Relaxed structures: amorphous Zr60Nb31Hf9 oxide

A learned potential made each cell by melting and quenching, and DFT then relaxed it at 0 K.

A cell of the glass, with its volume free (Hf3Nb10O69Zr19), relaxed in r2SCAN+rVV10:
101
Lattice="10.8559 0 0 0 10.8559 0 0 0 10.8559" pbc="T T T"
O 3.354 2.354 0.139
O 10.252 6.371 0.121
Zr 3.675 7.695 0.061
O 1.693 7.398 0.155
Nb 5.52 2.353 0.31
O 10.744 9.291 0.443
O 6.555 9.476 0.382
Hf 6.124 5.397 0.678
O 10.286 2.994 0.886
O 4.026 5.829 0.972
Zr 1.371 2.094 1.196
Hf 8.967 1.418 1.287
O 2.325 4.028 1.498
Zr 0.088 7.745 1.502
O 8.156 5.067 1.614
O 8.666 7.871 1.602
O 5.292 0.927 1.664
O 5.809 3.584 1.662
O 4.026 8.801 1.678
O 10.758 0.745 1.92
Nb 7.305 9.113 2.02
O 6.279 6.973 2.214
O 2.52 0.267 2.268
O 8.251 10.639 2.281
O 2.265 6.97 2.888
Nb 4.297 10.771 2.852
O 8.364 2.457 2.984
Nb 2.516 5.161 2.998
Nb 8.149 6.319 3.022
O 0.509 4.75 3.109
O 0.171 9.045 3.147
O 1.452 2.256 3.24
Zr 4.428 7.621 3.366
O 5.823 9.395 3.368
O 9.954 6.772 3.5
Zr 0.876 0.118 3.586
O 4.303 5.488 3.725
O 7.974 8.243 4.032
O 3.391 9.327 4.215
O 4.414 0.928 4.368
Nb 0.475 3.421 4.408
O 7.237 5.598 4.403
O 10.354 1.596 4.586
Nb 9.892 8.45 4.682
Nb 8.323 2.355 4.821
O 2.215 4.277 4.753
O 7.351 0.867 5.237
O 5.368 7.383 5.213
O 9.642 4.07 5.259
O 0.032 10.048 5.303
O 1.958 0.611 5.385
O 6.833 3.375 5.403
Zr 5.513 5.121 5.526
Zr 6.729 8.805 5.781
Nb 3.427 10.328 5.924
O 8.684 9.45 6.026
O 4.438 3.411 6.082
O 5.371 10.261 6.092
O 10.469 7.54 6.152
Zr 5.674 1.71 6.329
O 3.52 5.877 6.385
O 0.865 2.933 6.45
Zr 0.129 0.799 6.581
Zr 2.644 4.123 6.821
O 7.979 7.284 6.837
O 9.26 2.053 6.871
O 3.043 8.789 6.857
O 3.887 0.955 7.244
Zr 10.106 4.193 7.331
O 5.818 5.731 7.443
O 0.987 5.258 7.52
Zr 4.152 7.264 7.701
Nb 9.375 8.499 7.653
O 5.91 8.321 7.773
O 6.616 2.367 7.909
O 9.795 10.509 7.956
O 1.407 0.372 8.103
O 7.15 10.702 8.233
O 9.555 5.867 8.5
Zr 8.253 1.466 8.646
O 2.91 3.201 8.624
Zr 7.227 6.568 8.66
O 0.206 8.401 8.695
O 9.497 3.282 9.031
Zr 3.075 1.228 9.139
O 3.021 6.239 9.155
O 8.269 8.325 9.156
Zr 0.751 6.444 9.292
O 3.928 8.946 9.37
Zr 5.9 9.734 9.358
Hf 0.137 10.365 9.687
O 4.952 0.699 9.807
O 1.008 4.572 10.133
O 7.55 5.114 10.073
O 5.672 6.968 10.096
O 5.135 4.012 10.162
O 9.447 0.662 10.264
Zr 3.056 4.417 10.415
O 1.524 0.741 10.516
Zr 9.48 4.567 10.67
O 7.387 2.043 10.763

A cell of the glass, with its volume free (Hf3Nb10O69Zr19), relaxed in r2SCAN+rVV10:
101
Lattice="10.8565 0 0 0 10.8565 0 0 0 10.8565" pbc="T T T"
O 5.83 7.549 0.026
O 7.524 3.591 0.12
O 0.807 6.04 0.135
O 4.032 9.782 0.16
O 9.801 9.588 0.406
O 3.134 4.241 0.454
O 8.466 7.486 0.601
Zr 3.815 7.729 0.609
O 2.495 1.588 0.696
O 1.728 8.525 0.715
Nb 4.199 2.592 0.865
Hf 10.717 7.72 0.926
O 0.444 3.382 1.231
Zr 2.221 10.441 1.198
Zr 1.658 5.11 1.696
O 6.826 5.825 1.748
Nb 6.92 8.129 1.736
O 5.432 3.615 1.818
O 7.415 9.886 1.897
O 9.28 1.597 2.22
O 3.008 6.672 2.214
O 5.076 8.206 2.347
Zr 9.383 10.525 2.272
O 0.685 0.085 2.392
O 4.065 1.606 2.623
O 10.826 6.248 2.612
O 10.236 8.571 2.757
Nb 6.77 4.357 2.977
O 2.786 9.675 3.042
Zr 10.374 2.966 3.072
O 8.541 3.946 3.096
O 7.774 7.668 3.312
O 1.415 4.119 3.451
Zr 3.72 8.05 3.861
Nb 10.203 7.283 4.206
O 6.111 2.967 4.311
O 6.114 5.647 4.302
O 9.727 10.477 4.297
Nb 4.355 1.921 4.446
Zr 1.201 10.598 4.405
O 0.402 1.718 4.47
O 3.759 3.868 4.733
O 8.759 5.919 4.854
O 3.034 6.493 5.05
O 0.688 8.564 4.975
O 5.396 8.476 5.098
O 5.331 0.483 5.238
Hf 7.094 7.354 5.181
O 2.809 1.126 5.283
O 10.357 3.851 5.305
Zr 1.91 4.661 5.277
O 0.548 6.279 5.38
O 2.907 9.238 5.494
O 8.881 8.243 5.585
Zr 5.376 4.567 5.982
O 8.803 1.411 6.225
Zr 9.104 10.19 6.193
Nb 8.968 4.706 6.349
O 0.333 0.018 6.432
Nb 1.952 7.6 6.443
Zr 10.79 2.14 6.479
O 7.274 3.828 6.512
O 4.867 2.617 6.584
Zr 6.742 1.476 6.704
O 1.856 3.227 6.672
Hf 4.629 9.694 6.667
O 7.133 10.278 6.651
O 6.354 6.368 6.771
O 3.701 7.794 7.253
O 9.488 6.092 7.41
Zr 3.178 1.752 7.498
O 4.155 5.11 7.497
O 1.643 5.97 7.684
O 9.669 3.426 7.773
O 1.085 8.574 7.81
O 2.782 10.575 7.805
O 5.056 0.586 7.919
O 0.976 1.547 8.258
O 9.695 9.931 8.308
O 5.399 9.004 8.441
Nb 0.912 10.377 8.382
Zr 5.344 6.933 8.489
O 7.328 1.923 8.603
Zr 10.776 5.827 8.985
O 7.623 7.494 9.025
Zr 2.966 4.803 9.08
O 3.292 2.733 9.229
O 1.039 4.095 9.379
O 5.918 5.24 9.438
Nb 8.537 2.977 9.574
O 10.342 7.665 9.697
Nb 8.725 8.869 9.677
O 9.107 4.955 9.763
O 3.579 6.637 9.794
Zr 5.493 10.584 9.757
O 7.37 10.127 10.066
O 9.856 1.885 10.221
O 1.125 10.822 10.188
Zr 0.988 2.32 10.342
Zr 7.375 5.725 10.62
O 5.291 1.535 10.739

A cell of the glass, with its volume free (Hf3Nb10O69Zr19), relaxed in r2SCAN+rVV10:
101
Lattice="10.7836 0 0 0 10.7836 0 0 0 10.7836" pbc="T T T"
Zr 6.301 10.018 0.009
Zr 9.203 1.092 0.27
O 2.669 3.504 0.278
O 5.135 4.99 0.533
O 1.874 8.975 0.486
O 10.378 10.166 0.517
Zr 3.967 1.795 0.696
Nb 6.002 6.733 0.702
O 0.265 1.803 0.829
Nb 10.237 5.717 0.84
O 4.1 7.275 0.802
Zr 3.115 5.331 0.94
O 7.253 0.799 1.069
O 9.259 7.49 1.133
O 7.319 3.464 1.181
O 4.783 10.776 1.223
Zr 1.469 10.736 1.312
O 1.097 6.047 1.433
O 6.3 8.657 1.739
O 9.579 4.492 2.153
O 2.593 1.491 2.279
O 6.97 6.365 2.281
O 4.814 2.741 2.38
O 8.646 9.748 2.477
O 9.059 1.722 2.613
Zr 6.72 2.069 2.584
Nb 8.048 7.95 2.787
O 2.959 9.713 2.845
O 3.148 5.006 2.975
Zr 4.9 9.386 3.127
O 0.575 10.419 3.274
O 0.963 3.348 3.433
Nb 9.996 3.242 3.545
O 6.091 0.315 3.633
Hf 3.045 2.965 3.64
Nb 9.62 0.09 3.715
O 9.134 6.988 3.923
O 4.449 7.386 3.876
O 6.905 8.395 4.358
O 7.219 2.287 4.589
O 0.705 5.957 4.663
Zr 2.762 6.197 4.683
Zr 2.306 10.318 4.656
O 10.196 1.569 4.95
O 9.163 4.302 4.892
O 2.267 1.521 5.018
O 4.543 2.406 5.01
O 9.067 9.831 5.04
O 4.366 10.117 5.094
O 6.263 4.876 5.17
Zr 5.868 6.793 5.294
O 2.092 8.259 5.252
O 2.7 4.197 5.434
Nb 5.737 1.055 5.45
Nb 9.913 6.158 5.537
O 4.102 6.362 6.23
Zr 7.519 3.808 6.269
O 7.866 6.625 6.317
O 0.881 10.285 6.302
O 10.219 7.879 6.355
Zr 8.121 8.783 6.515
O 6.752 10.448 6.602
Zr 3.074 2.587 6.755
O 4.248 0.842 7.045
Nb 10.513 1.127 7.041
O 6.532 2.16 6.966
Nb 1.241 8.509 7.039
O 9.096 2.378 7.074
O 6.072 8.083 7.109
O 9.928 5.145 7.182
O 1.656 6.54 7.298
O 9.252 10.525 7.424
O 1.431 1.677 7.714
O 4.397 3.77 7.655
Zr 4.88 9.823 7.742
O 3.012 8.835 7.849
Zr 3.573 5.472 7.996
Zr 7.733 0.978 8.18
O 7.144 4.592 8.176
O 1.887 3.97 8.344
O 8.5 8.117 8.409
Hf 7.016 6.634 8.507
Zr 0.482 5.431 8.604
O 0.527 8.789 8.808
O 6.03 0.243 9.002
O 5.045 6.42 8.965
O 10.261 1.366 9.147
O 7.962 2.356 9.703
O 4.588 9.294 9.723
Zr 1.162 2.453 9.846
O 2.431 6.147 9.789
O 10.262 6.68 9.859
O 8.302 10.306 9.923
Zr 2.963 8.176 9.958
Hf 9.681 8.678 10.05
O 5.255 2.66 10.151
Nb 6.734 3.758 10.24
O 6.78 8 10.217
O 10.728 4.268 10.303
O 2.422 0.904 10.41
O 7.395 5.68 10.394

A cell of the glass, with its volume free (Hf3Nb10O71Zr20), relaxed in r2SCAN+rVV10:
104
Lattice="10.9961 0 0 0 10.9961 0 0 0 10.9961" pbc="T T T"
O 6.17 2.826 0.031
O 7.848 10.602 0.13
Zr 6.678 8.871 0.151
O 1.8 1.041 0.573
Nb 4.434 3.253 0.744
Zr 9.034 6.595 0.651
O 2.407 9.585 0.776
O 7.037 6.879 0.941
O 10.78 10.392 0.924
O 4.968 5.298 1.048
Nb 9.157 0.249 1.167
O 8.577 4.539 1.208
O 2.403 6.765 1.228
O 4.33 1.344 1.463
Nb 0.896 4.516 1.504
O 10.937 6.142 1.491
Zr 0.834 8.361 1.57
O 8.302 1.94 1.707
O 2.683 3.651 1.675
O 9.619 8.267 1.722
Nb 2.856 0.25 1.879
O 10.862 3.176 2.15
O 6.496 9.188 2.107
Zr 6.292 5.937 2.553
O 4.976 3.397 2.742
O 3.982 9.965 3.028
O 1.181 10.301 3.049
O 8.829 10.648 2.953
Zr 9.05 3.312 3.051
O 2.334 1.447 3.303
O 8.057 6.772 3.388
O 1.538 4.968 3.478
O 0.415 7.826 3.538
O 5.126 7.117 3.602
O 7.258 4.403 3.656
Zr 9.374 8.404 3.727
Nb 5.637 9.66 3.711
Zr 2.961 3.472 3.831
O 6.203 0.425 4.086
Zr 6.034 2.543 4.232
O 10.304 1.623 4.333
O 8.016 2.061 4.39
Nb 1.003 0.474 4.522
O 9.894 4.467 4.48
O 7.726 9.253 4.669
Zr 0.574 6.185 4.778
Nb 8.631 0.238 4.891
O 4.073 4.868 4.933
O 10.232 10.191 5.027
O 1.564 2.676 5.144
O 4.29 2.328 5.208
Hf 8.154 5.664 5.216
O 9.692 6.993 5.262
O 5.322 8.936 5.484
Zr 4.515 6.912 5.608
O 2.329 10.765 5.629
O 2.285 6.881 5.678
Zr 10.807 3.049 5.981
O 6.468 3.738 5.974
O 6.654 6.784 6.058
O 0.502 4.972 6.418
O 7.732 10.751 6.551
O 0.398 1.019 6.712
Hf 4.439 3.699 6.743
Nb 7.142 8.863 6.676
O 9.029 2.013 6.808
O 8.904 4.789 6.916
O 3.963 5.554 7.341
O 3.732 8.021 7.278
Zr 2.429 0.615 7.448
O 8.688 8.238 7.427
O 2.888 2.669 7.621
Zr 7.616 3.239 7.659
Nb 2.256 6.648 7.679
O 0.388 7.189 7.833
O 4.439 0.248 8.035
O 5.628 2.995 8.231
O 10.956 3.139 8.185
O 6.12 8.906 8.207
Zr 10.483 5.115 8.345
Zr 10.062 1.224 8.479
O 1.666 5.063 8.604
O 2.331 9.973 8.767
Zr 10.015 8.295 9.034
Zr 4.19 9.107 8.972
O 10.407 10.309 8.987
O 1.194 1.227 9.126
O 7.636 1.638 9.067
O 8.613 4.118 9.269
Zr 5.522 1.214 9.441
Zr 2.016 3.177 9.439
O 2.821 7.293 9.459
O 9.935 6.309 9.844
O 3.79 2.165 10.166
O 3.461 4.553 10.349
O 8.399 8.187 10.279
O 5.34 10.345 10.32
Hf 1.121 10.512 10.355
O 0.449 8.435 10.537
O 9.75 1.587 10.598
O 4.939 7.803 10.592
O 0.645 4.046 10.709
Zr 8.226 2.967 10.852
Nb 3.673 6.393 10.981

A cell of the glass, with its volume free (Hf3Nb10O69Zr19), relaxed in r2SCAN+rVV10:
101
Lattice="10.79 0 0 0 10.79 0 0 0 10.79" pbc="T T T"
O 0.143 5.238 0.005
Nb 9.46 1.656 0.064
O 0.58 2.555 0.184
O 5.509 4.932 0.195
Zr 9.222 6.682 0.162
O 3.112 5.656 0.251
O 5.443 2.489 0.734
Zr 3.844 3.939 1.015
Zr 7.113 3.836 1.162
O 2.03 0.324 1.349
O 9.228 3.218 1.378
O 8.979 0.641 1.54
O 8.564 8.212 1.459
O 1.438 7.048 1.608
Nb 6.962 9.263 1.718
O 5.835 0.151 1.865
O 5.815 7.895 1.929
O 2.083 3.727 2.115
Zr 0.128 4.427 2.069
O 9.769 6.169 2.163
O 6.93 5.254 2.502
O 7.123 2.434 2.835
O 10.633 9.518 2.799
O 4.586 3.558 2.956
Nb 1.252 10.613 3.089
O 0.372 1.398 3.162
Zr 9.049 1.874 3.226
O 3.639 5.95 3.17
O 2.771 8.939 3.254
Nb 2.092 7.151 3.4
Zr 9.394 7.839 3.419
Zr 5.657 6.319 3.517
O 7.67 9.635 3.492
Zr 5.351 1.739 3.671
O 9.906 3.656 3.709
O 1.131 5.206 3.861
Zr 2.799 3.844 4.113
O 7.456 7.293 4.299
O 0.476 7.722 4.343
O 3.388 1.872 4.429
O 5.213 8.198 4.659
O 8.899 1.04 4.949
O 9.515 6.184 4.938
O 5.367 10.643 4.926
O 1.903 10.59 4.971
Nb 6.822 9.084 5.193
O 5.937 5.358 5.332
O 2.786 7.343 5.256
O 5.907 2.486 5.404
Zr 3.528 9.262 5.351
O 1.281 2.991 5.502
Hf 10.556 4.413 5.479
O 9.242 8.868 5.494
O 3.408 4.797 5.888
O 8.529 4.101 6.094
Zr 7.76 6.049 6.069
O 0.908 5.917 6.348
Nb 10.547 7.48 6.31
Zr 2.135 1.439 6.488
Zr 9.375 0.08 6.579
O 7.176 10.355 6.652
O 6.902 7.902 6.821
Zr 5.501 1.075 6.885
Hf 5.141 4.135 6.857
O 3.708 10.702 6.978
O 3.885 2.426 7.104
Zr 2.813 6.388 7.124
O 0.487 0.193 7.158
O 3.809 8.248 7.2
O 9.293 6.73 7.411
O 1.053 8.297 7.41
O 10.484 3.988 7.552
O 8.701 1.488 7.754
O 6.258 2.7 7.946
O 6.938 5.147 7.864
Zr 8.262 3.351 7.996
O 4.456 5.568 8.172
O 9.22 9.536 8.304
O 1.506 2.298 8.498
Zr 7.216 9.109 8.591
O 5.782 10.735 8.725
O 1.665 5.473 8.805
Zr 3.924 9.478 8.809
Hf 0.353 9.493 8.941
Nb 0.596 3.803 9.152
O 2.124 10.526 9.157
O 5.41 8.119 9.322
Zr 6.13 6.136 9.497
O 9.537 3.285 9.599
O 7.794 7.47 9.659
O 2.583 8.079 9.658
O 10.737 7.843 10.108
O 10.705 0.329 10.16
O 7.579 1.894 10.364
O 4.08 0.309 10.475
Nb 1.994 1.174 10.469
O 3.063 2.712 10.458
O 7.94 5.153 10.536
Nb 1.715 6.664 10.487
O 7.094 9.958 10.687
Nb 5.848 0.79 10.779

A cell of the glass, with its volume free (Hf2Nb10O69Zr20), relaxed in r2SCAN+rVV10:
101
Lattice="10.7526 0 0 0 10.7526 0 0 0 10.7526" pbc="T T T"
Nb 10.425 2.502 0.046
O 2.129 9.221 0.128
O 7.778 10.016 0.221
O 5.325 8.351 0.287
Zr 0.642 7.52 0.494
Zr 7.562 1.225 0.791
O 6.104 2.87 0.821
O 0.881 3.712 0.942
Nb 4.067 9.765 0.898
O 5.415 0.33 1.248
O 9.206 4.251 1.242
O 9.889 1.175 1.273
O 7.163 5.6 1.416
Nb 8.426 8.61 1.368
O 9.476 6.938 1.477
Zr 5.27 6.734 1.631
Zr 0.949 0.057 1.704
O 1.578 6.414 1.947
O 3.004 0.188 2.011
O 3.688 8.239 2.105
Zr 4.558 2.008 2.173
O 0.8 8.856 2.189
Zr 1.943 4.438 2.409
O 4.039 5.017 2.383
O 6.961 7.934 2.357
O 9.13 9.707 2.622
O 7.454 1.351 2.746
O 2.714 2.569 2.834
Nb 8.481 5.144 2.888
O 5.836 3.409 3.278
Zr 2.091 7.83 3.459
O 0.547 0.649 3.623
O 4.92 6.817 3.802
O 5.783 9.587 3.841
O 4.992 1.208 4.019
O 8.542 3.595 4.001
O 0.841 4.023 4.026
O 7.005 5.717 4.036
O 9.786 5.948 4.001
Nb 5.055 4.86 4.198
Zr 6.658 7.878 4.521
Zr 9.724 10.338 4.506
Zr 6.909 1.969 4.561
Zr 1.856 2.334 4.825
O 2.412 6.405 4.788
O 3.563 3.779 4.914
O 0.513 8.675 4.893
O 3.192 8.889 4.882
O 2.82 0.545 5.132
O 8.549 8.565 5.098
Nb 4.665 10.33 5.143
O 8.519 0.94 5.329
Zr 9.954 4.252 5.432
O 0.061 2.484 5.829
O 6.048 3.451 5.878
Zr 9.953 7.347 6.019
O 5.452 8.397 5.994
O 5.074 5.616 6.081
O 5.994 0.532 6.23
O 8.556 5.81 6.198
Zr 3.685 7.21 6.206
Hf 1.742 9.925 6.209
O 10.653 10.702 6.335
O 2.346 2.623 6.878
O 8.603 3.296 6.87
Zr 4.051 3.744 6.921
O 0.249 5.544 6.876
O 1.92 8.107 7.14
O 3.864 10.041 7.112
Hf 7.159 4.748 7.198
Zr 9.58 1.525 7.254
O 2.947 5.491 7.431
O 9.698 8.125 7.76
O 6.712 6.606 7.893
Zr 5.512 0.05 8.171
O 8.506 0.168 8.235
O 1.704 10.675 8.215
O 4.25 1.979 8.279
O 5.486 4.165 8.432
O 4.201 7.672 8.365
Nb 1.339 5.555 8.467
O 6.513 9.147 8.705
O 0.049 2.177 8.807
Zr 2.671 8.973 8.915
Zr 2.197 1.801 8.958
Zr 8.587 9.154 9.054
O 1.807 3.976 9.191
O 7.953 4.735 9.178
Nb 5.789 7.273 9.295
O 6.334 1.341 9.564
O 1.853 7.065 9.586
O 4.078 10.315 9.734
Nb 5.283 2.896 9.873
O 10.423 5.884 9.961
O 8.63 2.408 10.259
O 7.784 7.382 10.253
O 5.173 5.908 10.479
Nb 8.621 5.576 10.626
O 10.008 8.919 10.618
O 1.274 1.227 10.739
O 3.671 2.497 10.721
